Relaxed structures from a DFT study of the reaction Cu* + TiF4(g) → [1 Ti in Cu's place, with 3 F adsorbed]* + CuF(g) at a top Cu atom (originally bonded to 1 O) on bare Cu2O(111)

They can include metastable forms and reference structures, such as a clean host or a free molecule. Learned potentials proposed many of the starting structures, and made any amorphous part.

A slab (Cu63F3O32Ti), relaxed in r2SCAN+rVV10 with the first 48 atoms held:
99
Lattice="11.9648 0 0 -5.9824 10.3618 0 0 0 27.5" pbc="T T F"
O 3.5 1.739 6
O 9.482 1.739 6
O 0.509 6.92 6
O 6.491 6.92 6
Cu -1.04 2.603 6.627
Cu 4.942 2.603 6.627
Cu -4.031 7.784 6.627
Cu 1.951 7.784 6.627
Cu 3.378 0.077 6.687
Cu 9.361 0.077 6.687
Cu 2.124 2.662 6.716
Cu 8.107 2.662 6.716
Cu 0.387 5.258 6.687
Cu 6.369 5.258 6.687
Cu -0.867 7.843 6.716
Cu 5.116 7.843 6.716
O 0.505 3.472 7.111
O 6.487 3.472 7.111
O -2.486 8.653 7.111
O 3.496 8.653 7.111
Cu -2.011 4.684 7.224
Cu 3.971 4.684 7.224
Cu -5.002 9.865 7.224
Cu 0.98 9.865 7.224
O -0.15 0.395 8.472
O 5.833 0.395 8.472
O -3.141 5.576 8.472
O 2.841 5.576 8.472
Cu 0.05 3.676 8.914
Cu 6.032 3.676 8.914
Cu -2.941 8.857 8.914
Cu 3.041 8.857 8.914
Cu 1.334 1.229 9.211
Cu 4.325 1.218 9.158
Cu 7.316 1.229 9.211
Cu 10.307 1.218 9.158
Cu -1.658 6.41 9.211
Cu 1.334 6.399 9.158
Cu 4.325 6.41 9.211
Cu 7.316 6.399 9.158
Cu 2.772 3.872 9.252
Cu 8.754 3.872 9.252
Cu -0.219 9.053 9.252
Cu 5.763 9.053 9.252
O 2.842 2.11 9.836
O 8.824 2.11 9.836
O -0.149 7.291 9.836
O 5.833 7.291 9.836
O -0.243 3.9 10.719
O 5.599 3.978 10.699
O 2.685 8.875 10.747
O -3.223 9.112 10.724
Cu -0.191 2.145 11.309
Cu 5.673 2.237 11.33
Cu 7.178 4.783 11.27
Cu -3.187 7.373 11.349
Cu 4.213 9.808 11.271
Cu -1.741 4.747 11.403
Cu 4.089 4.846 11.355
Cu 1.244 9.867 11.386
Cu -4.723 9.961 11.389
Cu -1.717 9.974 11.368
Cu 1.175 4.787 11.535
Cu 8.491 2.307 11.646
Cu 2.645 7.228 11.65
Cu 2.761 2.369 11.655
Cu -0.244 7.29 11.675
Cu 5.67 7.513 11.679
O 11.668 0.408 11.931
O 8.702 5.62 11.948
O 5.769 0.51 11.975
O 2.679 5.494 12.422
Cu 10.438 0.999 13.247
O 7.976 2.656 13.413
Cu 7.594 6.182 13.359
O 2.61 2.731 13.479
O -0.419 7.337 13.511
O 5.453 7.908 13.5
Cu 6.528 3.81 13.631
Cu 2.706 0.86 13.705
Cu 0.753 3.045 13.653
Cu -1.917 8.414 13.69
Cu 5.456 0.433 13.806
Cu 9.666 3.225 13.815
Cu -0.556 5.515 13.751
Cu 1.003 8.484 13.803
Cu -4.833 8.612 13.753
Cu 3.877 8.855 13.826
Cu 8.146 0.876 13.918
Ti 2.973 4.599 14.129
Cu 5.33 6.145 14.06
O -3.309 9.466 14.168
O -0.72 3.823 14.361
O 4.828 4.3 14.352
O 2.325 9.532 14.446
F 3.28 6.357 14.773
Cu 4.951 2.569 15.037
F 5.166 0.848 15.623
F 2.094 4.243 15.645

A slab (Cu63F3O32Ti), relaxed in r2SCAN+rVV10 with the first 48 atoms held:
99
Lattice="11.9648 0 0 -5.9824 10.3618 0 0 0 27.5" pbc="T T F"
O 3.5 1.739 6
O 9.482 1.739 6
O 0.509 6.92 6
O 6.491 6.92 6
Cu -1.04 2.603 6.627
Cu 4.942 2.603 6.627
Cu -4.031 7.784 6.627
Cu 1.951 7.784 6.627
Cu 3.378 0.077 6.687
Cu 9.361 0.077 6.687
Cu 2.124 2.662 6.716
Cu 8.107 2.662 6.716
Cu 0.387 5.258 6.687
Cu 6.369 5.258 6.687
Cu -0.867 7.843 6.716
Cu 5.116 7.843 6.716
O 0.505 3.472 7.111
O 6.487 3.472 7.111
O -2.486 8.653 7.111
O 3.496 8.653 7.111
Cu -2.011 4.684 7.224
Cu 3.971 4.684 7.224
Cu -5.002 9.865 7.224
Cu 0.98 9.865 7.224
O -0.15 0.395 8.472
O 5.833 0.395 8.472
O -3.141 5.576 8.472
O 2.841 5.576 8.472
Cu 0.05 3.676 8.914
Cu 6.032 3.676 8.914
Cu -2.941 8.857 8.914
Cu 3.041 8.857 8.914
Cu 1.334 1.229 9.211
Cu 4.325 1.218 9.158
Cu 7.316 1.229 9.211
Cu 10.307 1.218 9.158
Cu -1.658 6.41 9.211
Cu 1.334 6.399 9.158
Cu 4.325 6.41 9.211
Cu 7.316 6.399 9.158
Cu 2.772 3.872 9.252
Cu 8.754 3.872 9.252
Cu -0.219 9.053 9.252
Cu 5.763 9.053 9.252
O 2.842 2.11 9.836
O 8.824 2.11 9.836
O -0.149 7.291 9.836
O 5.833 7.291 9.836
O 5.626 3.998 10.706
O 2.663 8.943 10.741
O -0.093 3.8 10.765
O -3.235 8.996 10.753
Cu 7.249 4.694 11.291
Cu 4.177 9.837 11.348
Cu -1.728 9.959 11.286
Cu -0.183 2.083 11.444
Cu 5.682 2.286 11.424
Cu -1.606 4.622 11.424
Cu -3.149 7.243 11.355
Cu -4.737 9.838 11.444
Cu 1.229 9.934 11.376
Cu 4.14 4.813 11.509
Cu 2.658 7.244 11.532
Cu 8.582 2.182 11.648
Cu 1.337 4.689 11.576
Cu 2.868 1.998 11.662
Cu -0.283 7.19 11.665
Cu 5.593 7.408 11.655
O -3.135 5.478 11.949
O 11.675 0.34 12.029
O 5.741 0.526 11.977
O 2.705 5.602 12.348
O 2.884 1.891 13.501
O 8.485 2.339 13.481
Cu 10.251 2.951 13.466
Cu 7.779 5.931 13.455
O -0.458 7.045 13.505
O 5.309 7.624 13.475
Cu 1.287 2.83 13.587
Cu -0.732 9.998 13.579
Cu -0.267 5.219 13.655
Cu 10.969 0.343 13.771
Cu 4.3 3.049 13.757
Cu 7.012 3.408 13.804
Cu 2.801 0.094 13.889
Cu 8.39 0.537 13.862
Cu 5.442 5.839 13.902
Cu -2.003 7.949 13.947
Cu 0.917 8.212 13.884
Cu 6.996 8.215 13.914
Cu 3.742 8.5 13.861
O -0.196 3.551 14.503
O 5.524 4.156 14.485
O 2.24 9.237 14.531
O -3.43 8.821 14.606
F 11.317 0.826 15.715
Ti -0.444 2.621 16.045
F 10.076 3.259 16.811
F 0.972 2.879 17.05

A slab (Cu63F3O32Ti), relaxed in r2SCAN+rVV10 with the first 48 atoms held:
99
Lattice="11.9648 0 0 -5.9824 10.3618 0 0 0 27.5" pbc="T T F"
O 3.5 1.739 6
O 9.482 1.739 6
O 0.509 6.92 6
O 6.491 6.92 6
Cu -1.04 2.603 6.627
Cu 4.942 2.603 6.627
Cu -4.031 7.784 6.627
Cu 1.951 7.784 6.627
Cu 3.378 0.077 6.687
Cu 9.361 0.077 6.687
Cu 2.124 2.662 6.716
Cu 8.107 2.662 6.716
Cu 0.387 5.258 6.687
Cu 6.369 5.258 6.687
Cu -0.867 7.843 6.716
Cu 5.116 7.843 6.716
O 0.505 3.472 7.111
O 6.487 3.472 7.111
O -2.486 8.653 7.111
O 3.496 8.653 7.111
Cu -2.011 4.684 7.224
Cu 3.971 4.684 7.224
Cu -5.002 9.865 7.224
Cu 0.98 9.865 7.224
O -0.15 0.395 8.472
O 5.833 0.395 8.472
O -3.141 5.576 8.472
O 2.841 5.576 8.472
Cu 0.05 3.676 8.914
Cu 6.032 3.676 8.914
Cu -2.941 8.857 8.914
Cu 3.041 8.857 8.914
Cu 1.334 1.229 9.211
Cu 4.325 1.218 9.158
Cu 7.316 1.229 9.211
Cu 10.307 1.218 9.158
Cu -1.658 6.41 9.211
Cu 1.334 6.399 9.158
Cu 4.325 6.41 9.211
Cu 7.316 6.399 9.158
Cu 2.772 3.872 9.252
Cu 8.754 3.872 9.252
Cu -0.219 9.053 9.252
Cu 5.763 9.053 9.252
O 2.842 2.11 9.836
O 8.824 2.11 9.836
O -0.149 7.291 9.836
O 5.833 7.291 9.836
O 5.533 3.978 10.688
O 2.677 8.846 10.749
O -0.115 3.963 10.751
O -3.21 9.02 10.753
Cu -0.173 2.176 11.276
Cu -3.205 7.247 11.276
Cu 4.196 9.798 11.265
Cu -1.686 9.929 11.28
Cu 5.604 2.251 11.369
Cu -1.686 4.727 11.389
Cu 7.072 4.781 11.364
Cu -4.722 9.89 11.37
Cu 1.253 9.861 11.383
Cu 4.061 4.83 11.452
Cu 2.536 1.983 11.636
Cu 5.726 7.573 11.639
Cu 8.494 2.269 11.658
Cu 1.291 4.777 11.696
Cu 2.684 7.231 11.706
Cu -0.274 7.31 11.664
O 11.674 0.4 11.842
O 5.775 0.503 11.933
O 8.679 5.5 11.926
O 2.759 5.565 12.616
Cu 10.586 1.016 13.27
O 2.295 1.893 13.455
O 8.018 2.544 13.459
O -0.481 7.409 13.485
O 5.607 7.818 13.455
Cu 4.994 0.193 13.638
Cu 4.037 2.657 13.583
Cu 5.861 5.927 13.57
Cu -3.577 6.322 13.604
Cu 6.438 3.458 13.72
Cu 0.69 2.805 13.755
Cu 9.703 3.199 13.847
Cu -0.616 5.58 13.781
Cu 0.986 8.5 13.81
Cu 4.025 8.764 13.773
Cu 8.245 0.754 13.869
O 4.863 4.342 14.068
Cu -1.96 8.253 14.136
Cu 2.597 0.245 14.15
Cu -4.773 8.351 14.155
O -0.671 3.855 14.328
O 2.443 9.412 14.375
Ti 3.154 5.327 14.508
F 1.606 6.227 14.865
O -3.337 9.021 14.997
F 2.593 3.904 15.437
F 4.107 6.515 15.448

A slab (Cu63F3O32Ti), relaxed in r2SCAN+rVV10 with the first 48 atoms held:
99
Lattice="11.9648 0 0 -5.9824 10.3618 0 0 0 27.5" pbc="T T F"
O 3.5 1.739 6
O 9.482 1.739 6
O 0.509 6.92 6
O 6.491 6.92 6
Cu -1.04 2.603 6.627
Cu 4.942 2.603 6.627
Cu -4.031 7.784 6.627
Cu 1.951 7.784 6.627
Cu 3.378 0.077 6.687
Cu 9.361 0.077 6.687
Cu 2.124 2.662 6.716
Cu 8.107 2.662 6.716
Cu 0.387 5.258 6.687
Cu 6.369 5.258 6.687
Cu -0.867 7.843 6.716
Cu 5.116 7.843 6.716
O 0.505 3.472 7.111
O 6.487 3.472 7.111
O -2.486 8.653 7.111
O 3.496 8.653 7.111
Cu -2.011 4.684 7.224
Cu 3.971 4.684 7.224
Cu -5.002 9.865 7.224
Cu 0.98 9.865 7.224
O -0.15 0.395 8.472
O 5.833 0.395 8.472
O -3.141 5.576 8.472
O 2.841 5.576 8.472
Cu 0.05 3.676 8.914
Cu 6.032 3.676 8.914
Cu -2.941 8.857 8.914
Cu 3.041 8.857 8.914
Cu 1.334 1.229 9.211
Cu 4.325 1.218 9.158
Cu 7.316 1.229 9.211
Cu 10.307 1.218 9.158
Cu -1.658 6.41 9.211
Cu 1.334 6.399 9.158
Cu 4.325 6.41 9.211
Cu 7.316 6.399 9.158
Cu 2.772 3.872 9.252
Cu 8.754 3.872 9.252
Cu -0.219 9.053 9.252
Cu 5.763 9.053 9.252
O 2.842 2.11 9.836
O 8.824 2.11 9.836
O -0.149 7.291 9.836
O 5.833 7.291 9.836
O 5.542 3.835 10.704
O -3.314 8.952 10.727
O 2.657 9.047 10.718
O 0.033 3.97 10.768
Cu 7.139 4.603 11.233
Cu -0.097 2.189 11.306
Cu -1.581 4.686 11.306
Cu -3.263 7.2 11.289
Cu 4.205 9.881 11.314
Cu 5.546 2.121 11.419
Cu 4.121 4.806 11.413
Cu -1.856 9.828 11.432
Cu -4.763 9.868 11.415
Cu 1.173 9.921 11.409
Cu 5.529 7.343 11.645
Cu 2.693 7.417 11.618
Cu 2.628 2.024 11.665
Cu 8.591 2.307 11.666
Cu 1.433 4.87 11.656
O 8.727 5.401 11.723
Cu -0.134 7.347 11.677
O 11.683 0.43 11.914
O 5.61 0.366 12.041
O 2.902 5.767 12.489
Cu 6.565 5.71 13.332
Cu 10.789 1.179 13.398
O 2.428 1.947 13.499
O 8.273 2.687 13.471
O 5.229 7.281 13.486
O -0.208 7.463 13.521
Cu 4.036 2.913 13.649
Cu -2.924 5.843 13.56
Cu 2.496 0.121 13.724
Cu 5.739 0.929 13.772
Cu 0.861 2.916 13.796
Cu 6.927 8.043 13.806
Cu -1.921 8.083 13.815
Cu 1.226 8.596 13.824
Cu 3.998 8.68 13.762
Cu 8.46 0.918 13.947
Cu 9.91 3.378 13.933
Cu -0.413 5.657 13.86
Cu 6.657 3.451 14
O 5.063 4.418 14.226
Ti 3.796 5.728 14.233
O -3.491 8.783 14.337
O -0.457 3.962 14.464
O 2.6 9.58 14.464
F 2.367 4.836 14.892
F 6.061 1.802 15.313
F 3.921 6.767 15.681

A slab (Cu63F3O32Ti), relaxed in r2SCAN+rVV10 with the first 48 atoms held:
99
Lattice="11.9648 0 0 -5.9824 10.3618 0 0 0 27.5" pbc="T T F"
O 3.5 1.739 6
O 9.482 1.739 6
O 0.509 6.92 6
O 6.491 6.92 6
Cu -1.04 2.603 6.627
Cu 4.942 2.603 6.627
Cu -4.031 7.784 6.627
Cu 1.951 7.784 6.627
Cu 3.378 0.077 6.687
Cu 9.361 0.077 6.687
Cu 2.124 2.662 6.716
Cu 8.107 2.662 6.716
Cu 0.387 5.258 6.687
Cu 6.369 5.258 6.687
Cu -0.867 7.843 6.716
Cu 5.116 7.843 6.716
O 0.505 3.472 7.111
O 6.487 3.472 7.111
O -2.486 8.653 7.111
O 3.496 8.653 7.111
Cu -2.011 4.684 7.224
Cu 3.971 4.684 7.224
Cu -5.002 9.865 7.224
Cu 0.98 9.865 7.224
O -0.15 0.395 8.472
O 5.833 0.395 8.472
O -3.141 5.576 8.472
O 2.841 5.576 8.472
Cu 0.05 3.676 8.914
Cu 6.032 3.676 8.914
Cu -2.941 8.857 8.914
Cu 3.041 8.857 8.914
Cu 1.334 1.229 9.211
Cu 4.325 1.218 9.158
Cu 7.316 1.229 9.211
Cu 10.307 1.218 9.158
Cu -1.658 6.41 9.211
Cu 1.334 6.399 9.158
Cu 4.325 6.41 9.211
Cu 7.316 6.399 9.158
Cu 2.772 3.872 9.252
Cu 8.754 3.872 9.252
Cu -0.219 9.053 9.252
Cu 5.763 9.053 9.252
O 2.842 2.11 9.836
O 8.824 2.11 9.836
O -0.149 7.291 9.836
O 5.833 7.291 9.836
O 5.7 3.715 10.749
O 2.64 9.051 10.727
O -0.173 3.831 10.751
O -3.11 9.093 10.757
Cu -3.18 7.315 11.344
Cu 5.771 1.873 11.432
Cu 7.19 4.624 11.403
Cu -1.683 4.688 11.419
Cu 1.327 4.737 11.431
Cu 4.252 4.695 11.439
Cu -4.692 9.883 11.377
Cu -1.486 10.022 11.448
Cu -0.21 2.098 11.456
Cu 2.768 7.329 11.48
Cu 4.174 9.84 11.453
Cu 1.089 10.002 11.497
Cu 3.006 2.047 11.643
Cu 8.645 1.998 11.635
Cu 5.561 7.158 11.621
Cu -0.154 7.494 11.639
O 8.726 5.537 11.968
O 11.702 0.342 12.072
O 2.79 5.6 12.09
Cu 5.797 0.457 13.348
Cu 7.238 8.05 13.306
O 8.753 2.098 13.446
O 5.596 7.125 13.436
O 2.859 2.164 13.459
O -0.206 7.409 13.46
Cu -1.671 3.036 13.645
Cu 1.265 3.033 13.602
Cu -0.265 5.597 13.625
Cu 2.897 0.369 13.685
Cu 4.106 8.156 13.693
Cu -1.691 8.426 13.67
Cu 8.61 0.315 13.784
Cu 5.797 5.344 13.827
Cu 8.5 5.908 13.773
Cu 1.264 8.435 13.764
Cu 6.04 10.211 13.836
Cu 4.508 2.81 13.859
Cu 7.15 2.837 13.865
O -3.335 9.014 14.143
O -0.197 3.895 14.154
O 2.771 9.052 14.495
O 5.821 3.736 14.62
O -3.838 6.649 15.38
F -5.432 9.502 15.513
Ti -3.925 8.261 16.045
F -2.296 8.775 16.578
F 7.208 8.074 17.598

A slab (Cu63F3O32Ti, net moment 2 μB), relaxed in r2SCAN+rVV10 with the first 48 atoms held:
99
Lattice="11.9648 0 0 -5.9824 10.3618 0 0 0 27.5" pbc="T T F"
O 3.5 1.739 6
O 9.482 1.739 6
O 0.509 6.92 6
O 6.491 6.92 6
Cu -1.04 2.603 6.627
Cu 4.942 2.603 6.627
Cu -4.031 7.784 6.627
Cu 1.951 7.784 6.627
Cu 3.378 0.077 6.687
Cu 9.361 0.077 6.687
Cu 2.124 2.662 6.716
Cu 8.107 2.662 6.716
Cu 0.387 5.258 6.687
Cu 6.369 5.258 6.687
Cu -0.867 7.843 6.716
Cu 5.116 7.843 6.716
O 0.505 3.472 7.111
O 6.487 3.472 7.111
O -2.486 8.653 7.111
O 3.496 8.653 7.111
Cu -2.011 4.684 7.224
Cu 3.971 4.684 7.224
Cu -5.002 9.865 7.224
Cu 0.98 9.865 7.224
O -0.15 0.395 8.472
O 5.833 0.395 8.472
O -3.141 5.576 8.472
O 2.841 5.576 8.472
Cu 0.05 3.676 8.914
Cu 6.032 3.676 8.914
Cu -2.941 8.857 8.914
Cu 3.041 8.857 8.914
Cu 1.334 1.229 9.211
Cu 4.325 1.218 9.158
Cu 7.316 1.229 9.211
Cu 10.307 1.218 9.158
Cu -1.658 6.41 9.211
Cu 1.334 6.399 9.158
Cu 4.325 6.41 9.211
Cu 7.316 6.399 9.158
Cu 2.772 3.872 9.252
Cu 8.754 3.872 9.252
Cu -0.219 9.053 9.252
Cu 5.763 9.053 9.252
O 2.842 2.11 9.836
O 8.824 2.11 9.836
O -0.149 7.291 9.836
O 5.833 7.291 9.836
O 5.69 3.703 10.747
O 2.634 9.043 10.722
O -0.157 3.85 10.753
O -3.09 9.099 10.759
Cu -3.176 7.32 11.342
Cu 5.746 1.848 11.405
Cu 7.166 4.638 11.4
Cu -1.67 4.694 11.441
Cu -4.675 9.887 11.372
Cu 4.173 9.851 11.416
Cu 1.072 9.989 11.447
Cu -0.193 2.12 11.467
Cu 1.339 4.729 11.484
Cu 4.285 4.726 11.461
Cu 2.769 7.314 11.454
Cu -1.469 10.016 11.48
Cu 2.949 1.984 11.645
Cu 8.708 2.032 11.643
Cu 5.553 7.145 11.626
Cu -0.203 7.464 11.643
O 8.718 5.535 11.949
O 11.706 0.348 12.033
O 2.811 5.599 12.11
Cu 7.23 8.078 13.195
Cu 5.888 0.463 13.328
O 5.54 7.163 13.443
O 2.832 2.059 13.467
O 8.792 2.12 13.457
O -0.259 7.409 13.464
Cu 1.278 3.008 13.594
Cu -0.225 5.59 13.612
Cu 2.789 0.273 13.741
Cu -1.617 3.043 13.656
Cu 5.708 5.35 13.699
Cu 8.363 5.872 13.736
Cu 4.034 8.178 13.685
Cu -1.81 8.303 13.73
Cu 8.608 0.342 13.809
Cu 4.478 2.767 13.78
Cu 7.175 2.864 13.817
Cu 1.201 8.456 13.774
Cu 5.954 10.184 13.798
O -0.147 3.904 14.185
O -3.414 8.934 14.265
O 5.785 3.739 14.489
O 2.706 9.07 14.504
O 7.919 6.526 15.356
F 6.359 9.438 15.474
Ti -4.192 8.113 16.067
F -2.642 8.582 16.809
F 6.758 7.851 17.496

A slab (Cu63F3O32Ti), relaxed in r2SCAN+rVV10 with the first 48 atoms held:
99
Lattice="11.9648 0 0 -5.9824 10.3618 0 0 0 27.5" pbc="T T F"
O 3.5 1.739 6
O 9.482 1.739 6
O 0.509 6.92 6
O 6.491 6.92 6
Cu -1.04 2.603 6.627
Cu 4.942 2.603 6.627
Cu -4.031 7.784 6.627
Cu 1.951 7.784 6.627
Cu 3.378 0.077 6.687
Cu 9.361 0.077 6.687
Cu 2.124 2.662 6.716
Cu 8.107 2.662 6.716
Cu 0.387 5.258 6.687
Cu 6.369 5.258 6.687
Cu -0.867 7.843 6.716
Cu 5.116 7.843 6.716
O 0.505 3.472 7.111
O 6.487 3.472 7.111
O -2.486 8.653 7.111
O 3.496 8.653 7.111
Cu -2.011 4.684 7.224
Cu 3.971 4.684 7.224
Cu -5.002 9.865 7.224
Cu 0.98 9.865 7.224
O -0.15 0.395 8.472
O 5.833 0.395 8.472
O -3.141 5.576 8.472
O 2.841 5.576 8.472
Cu 0.05 3.676 8.914
Cu 6.032 3.676 8.914
Cu -2.941 8.857 8.914
Cu 3.041 8.857 8.914
Cu 1.334 1.229 9.211
Cu 4.325 1.218 9.158
Cu 7.316 1.229 9.211
Cu 10.307 1.218 9.158
Cu -1.658 6.41 9.211
Cu 1.334 6.399 9.158
Cu 4.325 6.41 9.211
Cu 7.316 6.399 9.158
Cu 2.772 3.872 9.252
Cu 8.754 3.872 9.252
Cu -0.219 9.053 9.252
Cu 5.763 9.053 9.252
O 2.842 2.11 9.836
O 8.824 2.11 9.836
O -0.149 7.291 9.836
O 5.833 7.291 9.836
O 5.668 3.753 10.73
O -0.153 3.86 10.748
O 2.559 8.982 10.709
O -3.065 9.126 10.768
Cu -4.68 9.835 11.345
Cu -1.423 10.115 11.318
Cu 5.802 1.916 11.365
Cu -0.214 2.1 11.363
Cu -1.682 4.722 11.371
Cu 7.145 4.684 11.374
Cu -3.204 7.373 11.366
Cu 4.106 9.779 11.365
Cu 1.35 4.729 11.468
Cu 4.259 4.738 11.476
Cu 2.748 7.277 11.476
Cu 1.063 9.971 11.497
Cu 3.034 1.888 11.643
Cu 8.641 2.019 11.648
Cu 5.752 7.252 11.655
Cu -0.234 7.445 11.652
O 11.657 0.299 11.842
O 8.702 5.576 11.875
O 2.795 5.581 12.17
Cu 5.953 0.621 13.335
Cu -1.404 8.999 13.438
O 2.922 1.837 13.474
O 8.798 2.134 13.472
Cu 1.378 2.844 13.527
Cu -0.248 5.565 13.548
O 5.774 7.315 13.482
O -0.35 7.389 13.475
Cu 0.2 0.369 13.595
Cu -1.573 3.031 13.588
Cu 8.604 0.335 13.747
Cu 4.487 2.74 13.74
Cu 5.794 5.472 13.65
Cu -2.942 5.607 13.686
Cu 4.191 8.251 13.657
Cu 7.172 2.915 13.762
Cu -4.55 8.087 13.787
Cu 1.173 8.365 13.76
O -0.028 3.843 14.014
Cu 2.888 0.122 14.173
O 5.759 3.821 14.364
O 2.723 9.026 14.354
O -3.001 8.686 14.629
F 1.044 0.46 15.181
O -2.606 5.895 15.421
Ti -2.53 7.511 16.04
F -0.85 7.958 16.457
F -3.655 7.698 17.395

A slab (Cu63F3O32Ti, net moment 2 μB), relaxed in r2SCAN+rVV10 with the first 48 atoms held:
99
Lattice="11.9648 0 0 -5.9824 10.3618 0 0 0 27.5" pbc="T T F"
O 3.5 1.739 6
O 9.482 1.739 6
O 0.509 6.92 6
O 6.491 6.92 6
Cu -1.04 2.603 6.627
Cu 4.942 2.603 6.627
Cu -4.031 7.784 6.627
Cu 1.951 7.784 6.627
Cu 3.378 0.077 6.687
Cu 9.361 0.077 6.687
Cu 2.124 2.662 6.716
Cu 8.107 2.662 6.716
Cu 0.387 5.258 6.687
Cu 6.369 5.258 6.687
Cu -0.867 7.843 6.716
Cu 5.116 7.843 6.716
O 0.505 3.472 7.111
O 6.487 3.472 7.111
O -2.486 8.653 7.111
O 3.496 8.653 7.111
Cu -2.011 4.684 7.224
Cu 3.971 4.684 7.224
Cu -5.002 9.865 7.224
Cu 0.98 9.865 7.224
O -0.15 0.395 8.472
O 5.833 0.395 8.472
O -3.141 5.576 8.472
O 2.841 5.576 8.472
Cu 0.05 3.676 8.914
Cu 6.032 3.676 8.914
Cu -2.941 8.857 8.914
Cu 3.041 8.857 8.914
Cu 1.334 1.229 9.211
Cu 4.325 1.218 9.158
Cu 7.316 1.229 9.211
Cu 10.307 1.218 9.158
Cu -1.658 6.41 9.211
Cu 1.334 6.399 9.158
Cu 4.325 6.41 9.211
Cu 7.316 6.399 9.158
Cu 2.772 3.872 9.252
Cu 8.754 3.872 9.252
Cu -0.219 9.053 9.252
Cu 5.763 9.053 9.252
O 2.842 2.11 9.836
O 8.824 2.11 9.836
O -0.149 7.291 9.836
O 5.833 7.291 9.836
O 5.681 3.784 10.732
O 2.518 9.026 10.713
O -0.13 3.816 10.758
O -3.038 9.119 10.762
Cu 5.859 1.908 11.213
Cu -3.161 7.352 11.341
Cu -4.663 9.825 11.308
Cu -1.485 10.216 11.303
Cu -0.212 2.067 11.39
Cu -1.652 4.682 11.389
Cu 7.172 4.683 11.373
Cu 4.083 9.792 11.371
Cu 1.356 4.716 11.478
Cu 4.253 4.737 11.463
Cu 2.699 7.308 11.457
Cu 8.587 1.987 11.646
Cu 2.988 2.011 11.656
Cu -0.138 7.182 11.661
Cu 5.945 7.319 11.651
Cu 0.965 9.902 11.676
O 11.669 0.264 11.848
O 8.737 5.556 11.872
O 2.809 5.611 12.141
Cu 5.712 0.886 13.294
Cu -0.918 8.989 13.252
O 2.938 1.953 13.49
O 8.611 2.029 13.48
O -0.195 7.162 13.492
O 6.067 7.433 13.471
Cu 0.322 0.254 13.572
Cu 1.292 2.757 13.621
Cu 10.218 2.888 13.648
Cu -0.269 5.347 13.632
Cu 8.605 0.216 13.729
Cu -2.934 5.639 13.687
Cu 5.958 5.612 13.717
Cu 1.399 8.029 13.728
Cu -4.222 8.187 13.715
Cu 4.432 8.255 13.657
Cu 4.413 2.965 13.824
Cu 7.088 2.971 13.823
Cu 3.217 0.19 14.023
O -0.19 3.62 14.119
O 2.872 8.889 14.256
O 5.745 3.981 14.425
O -2.581 8.747 14.424
F 1.241 0.217 15.106
O -2.533 5.972 15.402
Ti -2.212 7.611 15.889
F -0.493 7.86 16.318
F -3.271 8.036 17.24

A slab (Cu63F3O32Ti), relaxed in r2SCAN+rVV10 with the first 48 atoms held:
99
Lattice="11.9648 0 0 -5.9824 10.3618 0 0 0 27.5" pbc="T T F"
O 3.5 1.739 6
O 9.482 1.739 6
O 0.509 6.92 6
O 6.491 6.92 6
Cu -1.04 2.603 6.627
Cu 4.942 2.603 6.627
Cu -4.031 7.784 6.627
Cu 1.951 7.784 6.627
Cu 3.378 0.077 6.687
Cu 9.361 0.077 6.687
Cu 2.124 2.662 6.716
Cu 8.107 2.662 6.716
Cu 0.387 5.258 6.687
Cu 6.369 5.258 6.687
Cu -0.867 7.843 6.716
Cu 5.116 7.843 6.716
O 0.505 3.472 7.111
O 6.487 3.472 7.111
O -2.486 8.653 7.111
O 3.496 8.653 7.111
Cu -2.011 4.684 7.224
Cu 3.971 4.684 7.224
Cu -5.002 9.865 7.224
Cu 0.98 9.865 7.224
O -0.15 0.395 8.472
O 5.833 0.395 8.472
O -3.141 5.576 8.472
O 2.841 5.576 8.472
Cu 0.05 3.676 8.914
Cu 6.032 3.676 8.914
Cu -2.941 8.857 8.914
Cu 3.041 8.857 8.914
Cu 1.334 1.229 9.211
Cu 4.325 1.218 9.158
Cu 7.316 1.229 9.211
Cu 10.307 1.218 9.158
Cu -1.658 6.41 9.211
Cu 1.334 6.399 9.158
Cu 4.325 6.41 9.211
Cu 7.316 6.399 9.158
Cu 2.772 3.872 9.252
Cu 8.754 3.872 9.252
Cu -0.219 9.053 9.252
Cu 5.763 9.053 9.252
O 2.842 2.11 9.836
O 8.824 2.11 9.836
O -0.149 7.291 9.836
O 5.833 7.291 9.836
O 5.671 3.756 10.731
O -0.156 3.857 10.748
O 2.557 8.976 10.71
O -3.068 9.133 10.767
Cu -4.682 9.838 11.349
Cu -1.424 10.12 11.314
Cu 5.812 1.918 11.364
Cu -0.216 2.096 11.362
Cu -1.684 4.723 11.37
Cu 7.149 4.688 11.371
Cu -3.204 7.378 11.364
Cu 4.104 9.769 11.372
Cu 1.347 4.725 11.472
Cu 4.258 4.735 11.477
Cu 2.752 7.271 11.477
Cu 1.063 9.969 11.498
Cu 3.036 1.902 11.644
Cu 8.653 2.009 11.648
Cu -0.253 7.456 11.648
Cu 5.744 7.261 11.655
O 11.652 0.296 11.848
O 8.704 5.582 11.874
O 2.792 5.575 12.171
Cu 5.948 0.623 13.335
Cu -1.433 9.012 13.437
O 2.931 1.869 13.475
O 8.812 2.109 13.473
Cu 1.381 2.867 13.53
Cu -0.264 5.574 13.54
O 5.766 7.319 13.482
O -0.388 7.397 13.47
Cu 0.201 0.403 13.597
Cu -1.567 3.017 13.588
Cu 8.599 0.309 13.742
Cu 4.506 2.754 13.739
Cu 5.808 5.478 13.656
Cu -2.956 5.63 13.687
Cu 4.167 8.231 13.651
Cu 7.189 2.902 13.758
Cu -4.563 8.108 13.783
Cu 1.149 8.351 13.758
O -0.035 3.855 14.012
Cu 2.879 0.154 14.174
O 5.788 3.824 14.364
O 2.701 8.999 14.357
O -3.026 8.72 14.639
F 1.043 0.527 15.183
O -2.631 5.931 15.423
Ti -2.529 7.545 16.041
F -0.838 7.994 16.412
F -3.617 7.734 17.426
